Relaxed surfaces of PdAg3 (Pmm2)

Miller indices refer to the conventional cell with roughly a = 2.9 Å, b = 4.7 Å, c = 4.9 Å. A slab's termination, or an adsorbate's site, needn't be the most stable one. Unless it was free, the lattice is the bulk crystal's, which may come from another functional.

A (010) slab (6 Ag and 2 Pd atoms), relaxed in RPBE with the first 4 atoms held:
8
Lattice="2.9594 0 0 0 5.0259 0 0 0 21.5983" pbc="T T F"
Ag 0 3.345 5.943
Ag 1.48 0.82 5.976
Pd 0 0.014 8.349
Ag 1.48 2.522 8.349
Ag 1.48 0.819 10.734
Ag 0 3.353 10.757
Pd 0 0.027 13.047
Ag 1.48 2.536 13.187

A (010) slab with H added as an adsorbate (12 Ag, 1 H and 4 Pd atoms), relaxed in RPBE with the first 8 atoms held:
17
Lattice="2.9594 5.0259 0 -2.9594 5.0259 0 0 0 21.5983" pbc="T T F"
Ag 0 3.345 5.943
Ag 0 8.371 5.943
Ag -1.48 5.846 5.976
Ag 1.48 5.846 5.976
Pd 0 0.014 8.349
Ag -1.48 2.522 8.349
Ag 1.48 2.522 8.349
Pd 0 5.04 8.349
Ag -1.48 5.844 10.733
Ag 1.48 5.829 10.738
Ag -0.01 3.344 10.756
Ag 0.01 8.37 10.756
Pd -2.936 5.045 13.075
Pd -0.024 5.045 13.075
Ag 1.48 2.53 13.204
Ag 1.48 7.535 13.196
H 1.48 4.653 13.861

A (010) slab with H added as an adsorbate (12 Ag, 1 H and 4 Pd atoms), relaxed in RPBE with the first 8 atoms held:
17
Lattice="2.9594 5.0259 0 -2.9594 5.0259 0 0 0 21.5983" pbc="T T F"
Ag 0 3.345 5.943
Ag 0 8.371 5.943
Ag -1.48 5.846 5.976
Ag 1.48 5.846 5.976
Pd 0 0.014 8.349
Ag -1.48 2.522 8.349
Ag 1.48 2.522 8.349
Pd 0 5.04 8.349
Ag -1.474 5.839 10.735
Ag 1.474 5.839 10.735
Ag 0 8.375 10.744
Ag 0 3.333 10.769
Pd 0 5.035 13.05
Pd 0 0.018 13.086
Ag -1.47 2.509 13.221
Ag 1.47 2.509 13.221
H 0 8.666 13.99
